Relaxed crystal structures

InVCl2F2 (P4/mmm), relaxed in r2SCAN+U:
{"group": "P4/mmm", "cell": {"a": 3.879, "c": 8.334}, "sites": [["In", "1a", 0, 0, 0], ["V", "1d", 0.5, 0.5, 0.5], ["Cl", "2h", 0.5, 0.5, 0.2126], ["F", "2e", 0, 0.5, 0.5]]}

VCl2 (Pmma), relaxed in r2SCAN+U:
{"group": "Pmma", "cell": {"a": 6.086, "b": 3.512, "c": 6.33}, "sites": [["V", "2a", 0, 0, 0], ["Cl", "2f", 0.25, 0.5, 0.1732], ["Cl", "2e", 0.25, 0, 0.7049]]}

VClF (Pmma), relaxed in r2SCAN+U:
{"group": "Pmma", "cell": {"a": 5.571, "b": 3.229, "c": 6.013}, "sites": [["V", "2a", 0, 0, 0], ["F", "2f", 0.25, 0.5, 0.0973], ["Cl", "2e", 0.25, 0, 0.6755]]}

VClF (Pmma), relaxed in r2SCAN+U:
{"group": "Pmma", "cell": {"a": 5.881, "b": 3.408, "c": 5.391}, "sites": [["V", "2a", 0, 0, 0], ["Cl", "2f", 0.25, 0.5, 0.2235], ["F", "2e", 0.25, 0, 0.7471]]}

MgVCl4 (P2/m), relaxed in r2SCAN+U:
{"group": "P2/m", "cell": {"a": 6.203, "b": 3.58, "c": 13.251, "beta": 103.66}, "sites": [["V", "1a", 0, 0, 0], ["V", "1d", 0.5, 0, 0], ["Mg", "1c", 0, 0, 0.5], ["Mg", "1h", 0.5, 0.5, 0.5], ["Cl", "2n", 0.2924, 0.5, 0.084], ["Cl", "2m", 0.8222, 0, 0.1432], ["Cl", "2n", 0.7786, 0.5, 0.3927], ["Cl", "2m", 0.2794, 0, 0.3918]]}

ZnVCl4 (Pmc21), relaxed in r2SCAN+U:
{"group": "Pmc2_1", "cell": {"a": 3.604, "b": 13.255, "c": 6.075}, "sites": [["V", "2a", 0, 0, 0], ["Zn", "2b", 0.5, 0.4171, 0.3797], ["Cl", "2b", 0.5, 0.0805, 0.25], ["Cl", "2a", 0, 0.1411, 0.75], ["Cl", "2a", 0, 0.3289, 0.2585], ["Cl", "2b", 0.5, 0.4215, 0.7545]]}

ZnVBrCl3 (Pmc21), relaxed in r2SCAN+U:
{"group": "Pmc2_1", "cell": {"a": 3.686, "b": 13.538, "c": 6.209}, "sites": [["V", "2a", 0, -0.0001, 0], ["Zn", "2b", 0.5, 0.4216, 0.4161], ["Br", "2b", 0.5, 0.0919, 0.2498], ["Cl", "2a", 0, 0.1365, 0.7503], ["Cl", "2a", 0, 0.3389, 0.2959], ["Cl", "2b", 0.5, 0.4218, 0.7833]]}

ZnVBrCl3 (Pmc21), relaxed in r2SCAN+U:
{"group": "Pmc2_1", "cell": {"a": 3.639, "b": 13.451, "c": 6.131}, "sites": [["V", "2a", 0, 0, 0], ["Zn", "2b", 0.5, 0.4183, 0.3698], ["Cl", "2b", 0.5, 0.0768, 0.25], ["Br", "2a", 0, 0.1521, 0.7499], ["Cl", "2a", 0, 0.3325, 0.2509], ["Cl", "2b", 0.5, 0.4231, 0.7417]]}

MgVBrCl3 (P2/m), relaxed in r2SCAN+U:
{"group": "P2/m", "cell": {"a": 6.291, "b": 3.65, "c": 13.148, "beta": 103.96}, "sites": [["V", "1a", 0, 0, 0], ["V", "1d", 0.5, 0, 0], ["Mg", "1c", 0, 0, 0.5], ["Mg", "1h", 0.5, 0.5, 0.5], ["Br", "2n", 0.2999, 0.5, 0.099], ["Cl", "2m", 0.8222, 0, 0.1431], ["Cl", "2n", 0.779, 0.5, 0.3935], ["Cl", "2m", 0.28, 0, 0.3924]]}

MgVICl3 (P2/m), relaxed in r2SCAN+U:
{"group": "P2/m", "cell": {"a": 6.399, "b": 3.784, "c": 13.251, "beta": 103.86}, "sites": [["V", "1a", 0, 0, 0], ["V", "1d", 0.5, 0, 0], ["Mg", "1c", 0, 0, 0.5], ["Mg", "1h", 0.5, 0.5, 0.5], ["I", "2n", 0.3068, 0.5, 0.1145], ["Cl", "2m", 0.8199, 0, 0.1408], ["Cl", "2n", 0.7815, 0.5, 0.397], ["Cl", "2m", 0.2824, 0, 0.3961]]}

VCl2 (Pmma), relaxed in HSE06:
{"group": "Pmma", "cell": {"a": 6.06, "b": 3.51, "c": 6.773}, "sites": [["V", "2a", 0, 0, 0], ["Cl", "2f", 0.25, 0.5, 0.1613], ["Cl", "2e", 0.25, 0, 0.7258]]}

VCl2 (P-3m1), relaxed in HSE06:
{"group": "P-3m1", "cell": {"a": 3.605, "c": 6.717}, "sites": [["V", "1a", 0, 0, 0], ["Cl", "2d", "1/3", "2/3", 0.2046]]}

MgVICl3 (C2/m), relaxed in r2SCAN+U:
{"group": "C2/m", "cell": {"a": 13.039, "b": 7.457, "c": 6.992, "beta": 107.72}, "sites": [["V", "4g", 0, 0.2563, 0], ["Mg", "4i", 0.2533, 0, -0.0045], ["I", "4i", 0.1265, 0, 0.2711], ["Cl", "4i", 0.6156, 0, 0.206], ["Cl", "8j", 0.3666, 0.2503, 0.1949]]}

MgVICl3 (P3m1), relaxed in r2SCAN+U:
{"group": "P3m1", "cell": {"a": 3.775, "c": 12.637}, "sites": [["V", "1a", 0, 0, 0], ["Mg", "1a", 0, 0, 0.5331], ["I", "1b", "1/3", "2/3", 0.1398], ["Cl", "1c", "2/3", "1/3", 0.4281], ["Cl", "1b", "1/3", "2/3", 0.6367], ["Cl", "1c", "2/3", "1/3", 0.8957]]}
